Relaxed structures from a DFT study of Ir on Al's site in InAl7N8 (Cm)

They can include metastable forms and reference structures, such as a clean host or a free molecule. Learned potentials proposed many of the starting structures, and made any amorphous part.

A periodic cell (Al55In8IrN64, charge -2), relaxed in r2SCAN:
128
Lattice="-10.1702 -6.3149 -0.003 10.1702 -6.3149 0.003 0.0301 -6.3149 10.9582" pbc="T T T"
N -2.98 -9.486 -0.001
In 4.99 -9.52 0.019
Al 0.003 -9.438 0.031
In -10.04 -6.255 0.029
N -3.137 -6.343 0.002
In 0.013 -6.326 0.011
N 2.118 -6.257 0.012
Al 5.041 -6.335 0.044
N 6.993 -6.319 0.031
N -3.011 -3.159 0.01
N 1.937 -3.14 0.05
Al -0.011 -3.141 0.051
Al -2.549 -11.059 0.949
Al 2.512 -7.894 0.936
Al 7.628 -7.898 0.947
N -0.685 -10.915 1.015
N -0.698 -7.995 1.033
Al -2.555 -7.907 0.957
Al -7.589 -7.836 1.013
N -5.704 -7.832 1.023
N 4.406 -7.791 1.02
N -5.615 -4.971 0.956
N 4.418 -4.866 1.028
Al -2.57 -4.742 0.95
Al 2.537 -4.715 0.966
N -0.679 -4.617 1.01
N -0.657 -1.656 1
Ir 2.544 -11.356 1.47
Al -5.16 -4.804 2.741
N -3.191 -11.076 2.767
Al -0.117 -11.009 2.796
N -8.294 -7.987 2.807
Al -5.091 -7.891 2.77
N -3.192 -7.879 2.769
Al -0.035 -7.907 2.763
N 1.878 -7.884 2.772
Al 5.062 -7.893 2.753
N 6.976 -7.885 2.76
Al 10.148 -7.916 2.758
N -3.2 -4.766 2.769
Al 5.068 -4.769 2.764
Al -0.023 -4.717 2.751
N 1.896 -4.728 2.777
N 1.677 -10.954 3.216
N -0.785 -9.432 3.55
N 4.367 -6.329 3.528
N -0.735 -3.164 3.521
Al 2.502 -12.634 3.591
Al 7.548 -9.487 3.65
N -5.754 -6.366 3.588
N -0.621 -12.652 3.673
Al -2.515 -12.648 3.656
Al -7.585 -9.497 3.669
N -5.657 -9.497 3.676
Al -2.64 -9.465 3.667
N 4.516 -9.477 3.676
Al 2.585 -9.421 3.675
Al -2.509 -6.317 3.658
N -0.587 -6.303 3.672
Al 2.474 -6.317 3.653
N 1.959 -12.655 5.517
N -2.961 -12.633 5.491
Al 0.019 -12.632 5.504
N -8.041 -9.481 5.493
Al -5.101 -9.48 5.525
N -3.156 -9.476 5.522
In 0.054 -9.476 5.459
Al 5.073 -9.483 5.515
N 7.028 -9.482 5.512
N 2.156 -9.437 5.535
In -5.048 -6.329 5.514
N -2.935 -6.322 5.502
Al -0.016 -6.322 5.52
N 1.942 -6.308 5.51
In 5.102 -6.319 5.478
In 0.02 -3.158 5.47
Al -2.516 -14.213 6.429
Al 2.57 -14.205 6.426
Al -2.51 -11.056 6.433
Al 2.557 -11.057 6.426
Al 7.652 -11.057 6.448
Al -7.609 -11.045 6.435
Al -2.512 -7.9 6.447
N -0.644 -14.095 6.486
N -0.632 -11.16 6.484
N -5.729 -10.947 6.495
N 4.441 -10.943 6.501
N -5.721 -8.022 6.51
N 4.451 -8.012 6.488
Al 2.571 -7.882 6.451
N -0.637 -7.791 6.504
N -0.642 -4.852 6.496
N -3.15 -14.239 8.235
Al 0.019 -14.196 8.233
N 1.925 -14.169 8.197
N -8.247 -11.058 8.222
Al 0.014 -11.065 8.234
N 1.925 -11.053 8.248
Al 10.179 -11.068 8.247
Al -5.06 -11.032 8.231
N -3.143 -11.035 8.241
Al 5.084 -11.043 8.241
N 1.925 -7.87 8.233
Al 5.112 -7.928 8.217
Al 5.091 -14.236 8.254
N 7 -11.048 8.25
N -3.157 -7.909 8.252
Al 0.014 -7.87 8.252
N -0.68 -12.63 9
N -5.781 -9.482 8.989
N 4.392 -9.475 8.998
N -0.678 -6.311 9.037
Al -2.477 -15.799 9.13
N -0.582 -15.792 9.12
Al 2.484 -15.757 9.132
Al -7.521 -12.617 9.077
N -5.601 -12.649 9.086
Al -2.565 -12.641 9.123
Al 2.585 -12.63 9.138
N 4.516 -12.636 9.149
Al 7.605 -12.632 9.153
Al -2.484 -9.472 9.151
N -0.557 -9.472 9.155
Al 2.498 -9.454 9.15
N 1.845 -15.513 10.824
N -7.924 -12.739 10.837
Al -5.058 -12.713 10.939
In 5.114 -9.509 10.953

A periodic cell (Al27In4IrN32, charge -2), relaxed in r2SCAN:
64
Lattice="-5.0701 6.3149 5.4776 5.0701 6.3149 -5.4776 -5.1002 6.3149 -5.4806" pbc="T T T"
Al -0.03 11.044 -8.194
Al -2.632 9.492 -7.384
N -0.729 9.478 -7.432
Al 2.524 9.468 -7.302
Al -2.512 12.619 -7.276
N -0.599 12.626 -7.283
Al -2.622 15.794 -7.277
N -3.402 9.828 -5.727
N 2.069 9.466 -5.471
Al -0.112 6.287 -5.426
N 1.881 6.331 -5.445
In -4.957 6.379 -5.448
In -0.09 9.434 -5.413
In -5.032 12.599 -5.432
N -2.937 12.639 -5.435
N -3.165 15.744 -5.425
Al -5.111 15.804 -5.423
Al 2.493 7.885 -4.502
Ir -2.569 8.516 -4.466
Al -2.518 10.992 -4.467
Al -2.529 14.202 -4.511
N -5.744 14.316 -4.462
N -5.734 17.292 -4.465
N -0.578 7.699 -4.354
N -5.804 8.008 -4.446
N -5.809 10.947 -4.441
N -0.618 11.211 -4.441
N 1.911 4.785 -2.774
N -3.19 4.709 -2.708
Al -0.004 4.742 -2.718
Al -5.085 7.91 -2.718
N 1.916 7.872 -2.669
Al -5.113 11.047 -2.713
N -3.222 11.114 -2.661
Al 0.001 11.083 -2.695
Al -5.104 14.228 -2.715
N -3.195 14.232 -2.71
Al 0.005 7.86 -2.643
N -3.194 7.847 -2.519
N -0.685 6.279 -1.897
N -5.799 9.477 -1.948
Al -2.467 9.481 -1.934
N -0.715 12.646 -1.919
N -0.648 3.148 -1.845
Al -2.571 6.275 -1.8
N -0.538 9.485 -1.784
Al -7.59 12.62 -1.847
N -5.676 12.644 -1.829
Al -2.611 12.658 -1.792
N -8.009 12.426 -0.11
Al -0.128 3.177 0.011
Al -5.091 6.325 0.038
N -3.148 6.305 0.041
In -5.013 9.464 -0.016
N -2.913 9.494 -0.019
Al -2.519 7.9 0.921
Al -2.51 11.083 0.916
Al -2.575 4.726 0.958
N -5.721 7.795 1.01
Al -7.606 11.022 0.95
N -5.73 11.106 1.028
N -3.171 4.732 2.746
N -3.179 7.881 2.728
Al -5.098 7.877 2.757

A periodic cell (Al27In4IrN32, charge -2), relaxed in r2SCAN:
64
Lattice="-5.0701 6.3149 5.4776 5.0701 6.3149 -5.4776 -5.1002 6.3149 -5.4806" pbc="T T T"
Al -0.004 11.04 -8.21
N -0.734 9.463 -7.495
Al -2.625 9.48 -7.384
Al -2.497 12.622 -7.274
N -0.598 12.593 -7.288
Al -2.599 15.797 -7.274
N -3.22 9.583 -5.624
In -0.135 9.446 -5.499
N 2.037 9.542 -5.538
In -5.061 12.596 -5.483
In -5.086 6.425 -5.443
N -2.963 12.621 -5.442
Al -0.016 12.613 -5.449
Al -5.076 15.809 -5.436
N -3.142 15.812 -5.426
N 0.096 7.732 -4.474
Al 2.175 7.876 -4.534
N -5.75 10.922 -4.471
Al -2.549 11.007 -4.531
N -0.674 11.157 -4.455
Al -2.525 14.216 -4.531
N -5.717 14.313 -4.493
N -5.696 17.282 -4.477
Ir -3.018 7.963 -4.181
Al -5.18 7.914 -2.777
N -3.166 4.735 -2.726
Al -0.005 4.757 -2.746
N 1.91 4.783 -2.749
Al 0.032 7.87 -2.682
Al -5.084 11.023 -2.741
N -3.171 11.027 -2.728
Al 0.013 11.068 -2.722
Al -5.07 14.219 -2.745
N -3.161 14.221 -2.728
N 1.94 7.875 -2.547
N -3.316 7.93 -2.233
N -5.803 9.501 -1.954
N -0.671 12.635 -1.972
N -0.708 6.304 -1.949
Al -7.566 12.642 -1.889
N -5.642 12.63 -1.863
Al -2.555 12.614 -1.857
N -0.586 3.15 -1.847
Al -2.506 3.165 -1.83
Al -2.581 6.283 -1.767
Al -2.448 9.51 -1.778
N -0.545 9.485 -1.798
N -3.09 12.504 -0.075
N -8.021 12.62 -0.117
In -5.018 9.459 -0.029
Al -5.027 12.572 -0.019
Al -0.06 3.092 0.058
N -3.137 6.285 0.074
N -2.914 9.492 0.059
Al -2.534 4.693 0.944
Al -2.5 7.886 0.926
Al -7.591 11.116 0.941
Al -2.471 11.069 0.94
N -0.957 1.698 1.011
N -5.718 7.78 0.989
N -5.721 11.151 0.988
Al -5.07 7.878 2.733
N -3.158 7.88 2.71
N -3.157 4.74 2.753

A periodic cell (Al27In4IrN32, charge -4), relaxed in r2SCAN:
64
Lattice="-5.0701 6.3149 5.4776 5.0701 6.3149 -5.4776 -5.1002 6.3149 -5.4806" pbc="T T T"
Al -0.016 11.025 -8.206
Al -2.622 9.507 -7.458
N -0.735 9.457 -7.507
Al 2.526 9.462 -7.271
Al -2.513 12.591 -7.261
N -0.619 12.575 -7.281
Al -2.611 15.785 -7.256
N -3.324 9.912 -5.859
N 1.956 9.505 -5.518
In -5.042 12.549 -5.468
In -5.009 6.432 -5.42
In -0.387 9.337 -5.416
Al -5.099 9.42 -5.382
N -2.955 12.634 -5.417
Al -0.025 12.595 -5.448
Al -5.105 15.785 -5.446
N -3.165 15.75 -5.413
Al 2.158 7.856 -4.519
N -6.028 7.984 -4.452
N -5.809 10.914 -4.45
Al -2.571 10.954 -4.476
Al -2.531 14.198 -4.521
N -5.729 14.283 -4.491
N -5.7 17.268 -4.484
N 0.13 7.65 -4.423
N -0.664 11.184 -4.441
Ir -2.854 8.482 -4.337
N 1.901 4.799 -2.849
Al -5.159 7.915 -2.768
N -3.18 4.696 -2.723
Al -0.01 4.731 -2.744
Al 0.031 7.844 -2.651
Al -5.107 11.031 -2.732
N -3.231 11.145 -2.671
Al 0 11.058 -2.715
Al -5.085 14.208 -2.737
N -3.176 14.225 -2.722
N 1.943 7.862 -2.526
N -3.328 7.797 -2.363
Al -2.513 9.448 -2.007
N -0.719 6.273 -1.932
N -5.809 9.492 -1.939
N -0.67 12.635 -1.948
N -0.627 3.133 -1.837
Al -2.607 6.252 -1.788
N -0.558 9.465 -1.808
Al -7.598 12.614 -1.845
N -5.681 12.633 -1.845
Al -2.555 12.644 -1.832
N -8.049 12.424 -0.116
N -3.096 12.511 -0.074
In -4.985 9.438 -0.032
N -2.891 9.457 -0.031
Al -5.051 12.535 -0.006
N -3.149 6.266 0.067
Al -2.59 4.66 0.942
Al -2.508 7.866 0.899
Al -7.614 11.033 0.942
Al -2.466 11.053 0.868
N -5.718 7.776 0.994
N -5.735 11.098 0.992
N -3.174 4.711 2.748
Al -5.086 7.876 2.747
N -3.171 7.869 2.7

A periodic cell (Al27In4IrN32, charge -3, atomic moments summing to 0.8 μB), relaxed in r2SCAN:
64
Lattice="-5.0701 6.3149 5.4776 5.0701 6.3149 -5.4776 -5.1002 6.3149 -5.4806" pbc="T T T"
Al -0.011 11.082 -8.222
N -0.678 9.519 -7.515
Al -2.591 9.431 -7.265
Al -2.522 12.631 -7.283
N -0.619 12.629 -7.278
Al -2.635 15.827 -7.274
N -3.425 10.014 -5.658
N 1.922 6.31 -5.464
In -0.163 9.42 -5.467
N 2.027 9.487 -5.464
In -5.057 12.59 -5.453
In -4.92 6.472 -5.437
N -2.959 12.718 -5.446
Al -5.118 15.829 -5.438
N -3.174 15.779 -5.423
Ir -2.601 8.215 -5.087
Al 2.442 7.903 -4.502
Al -2.532 11.115 -4.5
Al -2.529 14.248 -4.513
N -5.731 14.327 -4.487
N -5.699 17.342 -4.498
N -0.491 7.67 -4.415
N -5.869 8.039 -4.401
N -5.838 10.96 -4.427
N -0.648 11.205 -4.442
N 1.931 4.783 -2.751
N -3.17 4.738 -2.701
Al 0.023 4.744 -2.702
Al -5.111 7.941 -2.69
Al -0.022 7.862 -2.686
N 1.894 7.896 -2.656
Al -5.114 11.05 -2.723
N -3.188 11.074 -2.698
Al -0.003 11.098 -2.696
N -3.167 14.241 -2.708
Al -5.078 14.251 -2.737
N -3.302 7.929 -2.408
N -0.709 6.293 -1.914
N -5.827 9.518 -1.926
Al -2.498 9.469 -1.856
N -5.628 12.653 -1.851
N -0.692 12.658 -1.915
Al -2.538 3.177 -1.796
N -0.635 3.156 -1.818
Al -2.608 6.347 -1.812
N -0.569 9.489 -1.814
Al -2.582 12.65 -1.799
Al -7.553 12.716 -1.82
N -7.942 12.391 -0.074
Al -5.089 6.327 0.034
N -3.153 6.307 0.049
In -4.985 9.452 -0.019
N -2.889 9.526 0.021
Al -5.116 12.582 0.03
Al -0.082 3.176 0.061
Al -2.51 7.91 0.917
Al -2.597 4.736 0.972
N -5.728 7.8 1.007
Al -7.561 11.003 0.99
N -5.687 11.094 1.034
Al -2.479 11.1 0.952
N -3.19 7.898 2.666
N -3.182 4.775 2.773
Al -5.086 7.897 2.756

A periodic cell (Al55In8IrN64, charge -3, atomic moments summing to 0.8 μB), relaxed in r2SCAN:
128
Lattice="-10.1702 -6.3149 -0.003 10.1702 -6.3149 0.003 0.0301 -6.3149 10.9582" pbc="T T T"
In 0.15 -12.523 0.044
Al -0.071 -9.472 0.046
Al -5.116 -6.371 0.001
In 0.019 -6.35 0.014
Al 5.052 -6.326 0.023
N 6.991 -6.313 0.018
N 2.128 -6.25 0.005
N 1.919 -3.193 0.029
Al -0.034 -3.143 0.039
Ir 2.494 -10.783 0.384
Al 7.627 -7.899 0.931
Al -2.601 -4.743 0.935
Al -2.574 -11.064 0.961
Al -7.592 -7.955 0.973
N -0.731 -7.996 1.045
Al -2.574 -7.902 0.955
Al 2.55 -7.858 0.966
N -5.711 -7.845 1.018
N 4.438 -7.766 1.008
N -5.546 -4.974 1.03
N 4.426 -4.859 1.017
Al 2.544 -4.727 0.951
N -0.694 -4.625 1
N -0.661 -1.651 0.991
N -0.744 -10.925 1.068
Al 5.073 -7.893 2.737
Al 10.155 -7.902 2.738
Al -0.027 -4.718 2.737
N -3.207 -11.076 2.779
Al -0.002 -11.025 2.78
N -8.266 -7.925 2.768
Al -5.099 -7.879 2.756
N -3.197 -7.878 2.777
Al -0.025 -7.919 2.753
N 1.887 -7.893 2.773
N 6.988 -7.883 2.758
Al -5.106 -4.78 2.752
N -3.164 -4.763 2.785
Al 5.063 -4.763 2.757
N 1.899 -4.716 2.761
N 1.793 -11.033 3.047
N -0.745 -9.454 3.544
N -5.806 -6.336 3.532
N 4.368 -6.328 3.513
N -0.707 -3.155 3.516
Al -2.494 -12.642 3.647
Al 2.468 -12.607 3.649
Al -7.584 -9.47 3.644
Al 2.577 -9.5 3.622
Al 7.574 -9.479 3.645
Al 2.476 -6.321 3.642
N -0.602 -12.656 3.673
N -5.662 -9.483 3.662
Al -2.609 -9.473 3.654
N 4.517 -9.479 3.656
Al -2.489 -6.318 3.651
N -0.573 -6.31 3.667
N 1.958 -12.659 5.53
N -2.948 -12.635 5.483
Al 0.018 -12.639 5.504
In -10.14 -9.475 5.47
N -8.029 -9.471 5.459
Al -5.085 -9.474 5.507
N -3.138 -9.475 5.51
In 0.066 -9.476 5.461
Al 5.064 -9.475 5.496
N 7.026 -9.475 5.501
N 2.165 -9.445 5.507
In -5.063 -6.315 5.462
N -2.949 -6.323 5.484
Al 0 -6.315 5.513
N 1.95 -6.314 5.481
In 5.115 -6.32 5.459
Al -2.51 -14.214 6.428
Al 2.579 -14.219 6.435
Al -2.498 -11.056 6.426
Al 2.558 -11.05 6.422
Al 7.644 -11.057 6.431
Al -7.597 -11.049 6.391
Al -2.5 -7.894 6.434
Al 2.572 -7.883 6.439
N -0.637 -14.101 6.493
N -0.624 -11.167 6.483
N -5.713 -10.946 6.465
N 4.445 -10.941 6.483
N -5.707 -8.005 6.471
N 4.456 -8.006 6.474
N -0.626 -7.783 6.496
N -0.657 -4.852 6.481
N -8.27 -11.071 8.12
N -3.16 -14.238 8.223
Al 0.045 -14.219 8.242
N 1.946 -14.199 8.196
Al 0.018 -11.073 8.237
N 1.929 -11.062 8.237
Al -5.047 -11.03 8.215
N -3.128 -11.042 8.226
Al 5.081 -11.041 8.226
N 6.996 -11.045 8.235
Al -5.052 -7.898 8.214
N -3.135 -7.894 8.233
N 1.938 -7.859 8.217
Al 5.096 -7.912 8.214
Al 0.014 -4.753 8.231
Al 0.033 -7.855 8.252
N -5.713 -9.451 8.918
N -0.668 -12.645 8.999
N 4.388 -9.473 8.979
N -0.67 -6.303 9.039
Al -2.487 -15.797 9.119
N -0.604 -15.803 9.115
Al 2.592 -12.655 9.129
N -5.594 -12.637 9.087
Al -2.56 -12.648 9.121
N 4.524 -12.629 9.13
Al 7.62 -12.625 9.146
Al -7.528 -12.542 9.14
Al -2.488 -9.468 9.142
N -0.554 -9.469 9.137
Al 2.491 -9.447 9.13
Al 2.538 -15.868 9.175
N 1.718 -15.293 10.782
N -7.952 -12.899 10.866
N -3.11 -12.67 10.948
In 5.113 -9.506 10.93
In 4.976 -15.858 10.955
N -2.957 -15.803 10.951
N -2.984 -9.466 10.951

A periodic cell (Al27In4IrN32, charge -3, atomic moments summing to 0.8 μB), relaxed in r2SCAN:
64
Lattice="-5.0701 6.3149 5.4776 5.0701 6.3149 -5.4776 -5.1002 6.3149 -5.4806" pbc="T T T"
Al -0.039 11.053 -8.195
N -0.751 9.485 -7.472
Al -2.66 9.466 -7.282
Al -2.54 12.601 -7.255
N -0.643 12.606 -7.269
Al -2.653 15.798 -7.259
N -3.406 9.652 -5.583
In -0.109 9.513 -5.468
N 2.054 9.492 -5.493
In -5.051 12.59 -5.463
In -4.996 6.407 -5.43
N -2.952 12.589 -5.413
N -3.156 15.74 -5.398
Al -5.091 15.81 -5.395
N -0.102 7.659 -4.473
Al 2.323 7.864 -4.505
N -5.902 8.012 -4.456
Al -2.507 10.886 -4.473
Al -2.533 14.177 -4.507
N -5.733 14.306 -4.462
N -5.719 17.295 -4.455
N -5.826 10.952 -4.449
N -0.618 11.261 -4.433
Ir -2.143 8.219 -4.346
N -3.196 4.721 -2.712
Al -0.025 4.763 -2.732
N 1.89 4.76 -2.746
Al -5.214 7.92 -2.719
Al -0.033 7.912 -2.678
Al -5.114 11.028 -2.737
N -3.217 11.063 -2.694
Al 0.004 11.098 -2.692
Al -5.105 14.224 -2.713
N -3.191 14.216 -2.7
N 1.917 7.865 -2.6
N -3.404 7.894 -2.482
Al -2.435 9.422 -2.002
N -0.73 6.313 -1.927
N -5.854 9.509 -1.942
N -0.696 12.66 -1.93
Al -2.541 3.162 -1.825
N -0.643 3.163 -1.847
Al -2.634 6.342 -1.844
Al -7.585 12.616 -1.835
N -5.661 12.623 -1.845
Al -2.575 12.611 -1.825
N -0.493 9.526 -1.731
N -8.039 12.44 -0.102
Al -0.134 3.16 0.039
Al -5.088 6.349 0.033
N -3.149 6.316 0.038
In -4.986 9.453 -0.049
N -2.887 9.47 -0.023
Al -5.052 12.528 -0.022
N -3.102 12.545 -0.018
Al -2.584 4.729 0.949
Al -2.51 7.897 0.932
Al -7.603 11.036 0.947
Al -2.483 11.037 0.932
N -5.724 7.813 1.007
N -5.721 11.11 0.998
N -3.175 4.739 2.745
N -3.172 7.876 2.741
Al -5.09 7.89 2.755

A periodic cell (Al55In8IrN64, charge -1, atomic moments summing to 2.4 μB), relaxed in r2SCAN:
128
Lattice="-10.1702 -6.3149 -0.003 10.1702 -6.3149 0.003 0.0301 -6.3149 10.9582" pbc="T T T"
N -2.97 -9.48 0.004
In 5.068 -9.478 0.006
Al -0.063 -9.447 0.025
Al -5.07 -6.366 0.007
In -10.112 -6.29 0.015
N -3.121 -6.345 0.006
In 0.002 -6.315 0.006
N 2.116 -6.279 0.009
Al 5.056 -6.317 0.038
N 7.005 -6.316 0.031
Al -0.028 -3.152 0.044
N 1.925 -3.176 0.029
N -2.965 -3.149 0.002
Al -2.544 -11.057 0.956
N -0.675 -10.926 1.023
Ir 2.559 -10.906 0.98
N -0.684 -7.994 1.032
Al -7.608 -7.915 0.956
Al -2.545 -7.899 0.961
Al 2.54 -7.872 0.954
Al 7.637 -7.896 0.955
N -5.726 -7.809 1.016
N 4.423 -7.773 1.017
N -5.491 -4.918 1.015
N 4.423 -4.855 1.023
Al -2.567 -4.74 0.955
Al 2.543 -4.73 0.957
N -0.674 -4.621 1.018
N -0.659 -1.677 1.017
N -3.186 -11.07 2.769
Al -0.032 -11.029 2.779
N -8.261 -7.912 2.768
Al -5.096 -7.873 2.758
N -3.186 -7.872 2.772
Al -0.014 -7.913 2.761
N 1.899 -7.899 2.772
Al 5.073 -7.881 2.755
N 6.988 -7.88 2.767
Al 10.162 -7.905 2.759
Al -5.064 -4.763 2.774
N -3.145 -4.759 2.795
Al 5.072 -4.756 2.761
Al -0.018 -4.717 2.758
N 1.904 -4.715 2.768
N 1.817 -11.031 3.009
N -0.738 -9.458 3.534
N -5.794 -6.32 3.533
N 4.371 -6.316 3.527
N -0.699 -3.151 3.531
Al -2.503 -12.637 3.656
N -0.599 -12.641 3.67
Al 2.487 -12.633 3.676
Al -7.582 -9.47 3.653
N -5.659 -9.475 3.669
Al -2.611 -9.467 3.658
Al 2.603 -9.469 3.659
N 4.529 -9.473 3.672
Al 7.584 -9.474 3.659
Al -2.481 -6.317 3.664
N -0.565 -6.315 3.676
Al 2.479 -6.313 3.656
In -5.067 -12.626 5.476
N -2.959 -12.627 5.489
Al -0.004 -12.631 5.512
N 1.944 -12.642 5.529
In -10.146 -9.472 5.48
N -8.034 -9.472 5.483
Al -5.095 -9.472 5.52
N -3.148 -9.472 5.511
In 0.043 -9.469 5.468
N 2.148 -9.452 5.505
Al 5.08 -9.473 5.516
N 7.034 -9.473 5.512
In -5.06 -6.319 5.481
N -2.949 -6.322 5.494
Al -0.004 -6.314 5.523
N 1.949 -6.31 5.511
Al -2.522 -14.207 6.433
Al 2.566 -14.206 6.433
Al 7.649 -11.056 6.44
Al -7.609 -11.045 6.436
Al -2.516 -11.05 6.434
Al 2.563 -11.045 6.431
Al -2.517 -7.896 6.442
Al 2.571 -7.892 6.439
N -0.649 -14.094 6.491
N -0.638 -11.159 6.489
N -5.729 -10.937 6.496
N 4.445 -10.939 6.493
N -5.726 -8.008 6.496
N 4.45 -8.005 6.491
N -0.641 -7.783 6.497
N -0.644 -4.849 6.497
N -3.16 -14.228 8.236
Al 0.011 -14.193 8.232
N 1.922 -14.175 8.213
Al 5.094 -14.227 8.242
N -8.249 -11.062 8.235
Al 0.015 -11.064 8.233
N 1.926 -11.065 8.241
Al 10.174 -11.069 8.247
Al -5.068 -11.031 8.238
N -3.15 -11.033 8.243
Al 5.085 -11.038 8.236
N 6.999 -11.04 8.245
N -3.16 -7.912 8.247
Al 0.016 -7.867 8.242
N 1.928 -7.878 8.225
Al 5.099 -7.915 8.229
N -0.678 -12.628 8.998
N -5.779 -9.472 8.996
N 4.392 -9.473 9
N -0.693 -6.311 9.017
Al -2.489 -15.791 9.126
N -0.588 -15.787 9.123
Al 2.496 -15.765 9.112
Al -7.543 -12.634 9.109
N -5.619 -12.637 9.119
Al -2.564 -12.636 9.127
Al 2.599 -12.629 9.136
N 4.525 -12.631 9.145
Al 7.594 -12.631 9.143
Al -2.469 -9.47 9.141
N -0.547 -9.468 9.142
Al 2.497 -9.467 9.133
N 1.836 -15.552 10.851
N -8.009 -12.782 10.874
In 5.12 -9.493 10.953

A periodic cell (Al27In4IrN32, charge +3, net moment 1 μB), relaxed in HSE06:
64
Lattice="-5.0701 6.3149 5.4776 5.0701 6.3149 -5.4776 -5.1002 6.3149 -5.4806" pbc="T T T"
Al -0.033 11.048 -8.189
Al -2.591 9.489 -7.403
N -0.726 9.477 -7.421
Al -2.52 12.636 -7.294
N -0.596 12.636 -7.285
Al -2.623 15.801 -7.294
In 0.038 9.519 -5.507
N 2.124 9.473 -5.453
In -5.082 12.645 -5.466
N -2.981 12.64 -5.469
N -2.962 6.316 -5.442
N 1.915 6.334 -5.439
N -3.169 9.504 -5.428
Al -5.112 15.787 -5.421
N -3.164 15.803 -5.445
Ir -2.661 7.924 -4.55
N -0.756 7.793 -4.456
Al 2.541 7.899 -4.505
N -5.713 7.994 -4.47
N -5.753 10.961 -4.462
Al -2.495 11.158 -4.459
N -0.64 11.158 -4.459
Al -2.542 14.218 -4.516
N -5.753 14.323 -4.46
N -5.751 17.257 -4.451
N -3.187 4.722 -2.694
Al -0.013 4.771 -2.712
N 1.897 4.768 -2.704
Al -5.19 7.91 -2.696
N -3.195 7.937 -2.714
N 1.887 7.887 -2.713
Al -5.101 11.031 -2.722
N -3.181 11.051 -2.7
Al 0.003 11.081 -2.715
Al -5.091 14.237 -2.728
N -3.185 14.237 -2.711
Al -0.013 7.889 -2.645
N -0.711 12.64 -1.965
N -0.716 6.326 -1.941
N -5.802 9.481 -1.949
Al -7.557 12.644 -1.92
Al -2.504 3.148 -1.823
N -0.582 3.171 -1.817
Al -2.574 6.251 -1.767
N -0.567 9.492 -1.802
Al -2.454 9.566 -1.769
N -5.667 12.639 -1.812
Al -2.611 12.66 -1.824
Al -0.157 3.182 0.023
Al -5.101 6.337 0.044
N -3.154 6.33 0.034
In -5.077 9.476 0
N -2.973 9.486 0.016
Al -5.073 12.589 -0.008
In -0.086 12.6 -0.02
Al -2.525 7.906 0.947
Al -2.533 4.754 0.97
N -5.737 7.8 1.015
Al -7.59 10.971 1.02
Al -2.542 11.058 0.967
N -5.735 11.183 1.014
N -3.162 4.769 2.781
Al -5.09 7.891 2.75
N -3.17 7.889 2.771

A periodic cell (Al27In4IrN32, charge +2), relaxed in HSE06:
64
Lattice="-5.0701 6.3149 5.4776 5.0701 6.3149 -5.4776 -5.1002 6.3149 -5.4806" pbc="T T T"
Al -0.033 11.044 -8.193
Al -2.592 9.49 -7.382
N -0.722 9.477 -7.421
Al -2.522 12.638 -7.295
N -0.599 12.634 -7.283
Al -2.625 15.802 -7.296
N -2.97 6.309 -5.472
N -3.198 9.533 -5.461
In 0.026 9.495 -5.491
N 2.122 9.476 -5.456
In -5.086 12.646 -5.472
N -2.983 12.648 -5.468
N 1.909 6.331 -5.439
Al -0.033 12.644 -5.432
Al -5.115 15.792 -5.422
N -3.166 15.806 -5.446
N -0.719 7.775 -4.47
Al 2.548 7.897 -4.514
N -5.707 7.995 -4.469
Ir -2.674 7.965 -4.514
N -5.758 10.963 -4.462
Al -2.506 11.144 -4.476
N -0.646 11.157 -4.461
Al -2.542 14.224 -4.515
N -5.751 14.324 -4.461
N -5.758 17.261 -4.453
N -3.186 4.728 -2.702
Al -0.014 4.763 -2.717
N 1.898 4.769 -2.704
Al -5.177 7.91 -2.693
N -3.197 7.928 -2.662
Al -0.015 7.889 -2.678
N 1.892 7.887 -2.716
Al -5.1 11.034 -2.724
N -3.18 11.046 -2.705
Al -0.005 11.084 -2.714
Al -5.092 14.235 -2.726
N -3.185 14.238 -2.711
N -0.72 12.64 -1.958
N -0.713 6.324 -1.947
N -5.805 9.482 -1.95
Al -7.552 12.644 -1.883
Al -2.506 3.155 -1.826
N -0.588 3.169 -1.818
Al -2.578 6.263 -1.773
N -0.567 9.488 -1.806
Al -2.459 9.552 -1.771
N -5.655 12.635 -1.821
Al -2.613 12.656 -1.819
Al -0.13 3.185 0.022
N -3.154 6.326 0.038
In -5.073 9.469 0
N -2.97 9.483 0.019
Al -5.099 12.592 0.01
In -0.03 12.6 -0.019
Al -2.535 4.751 0.972
N -5.736 7.793 1.016
Al -2.526 7.905 0.955
Al -7.588 11.007 0.996
Al -2.54 11.062 0.965
N -5.728 11.159 1.016
N -3.166 4.771 2.782
Al -5.091 7.886 2.756
N -3.168 7.888 2.773
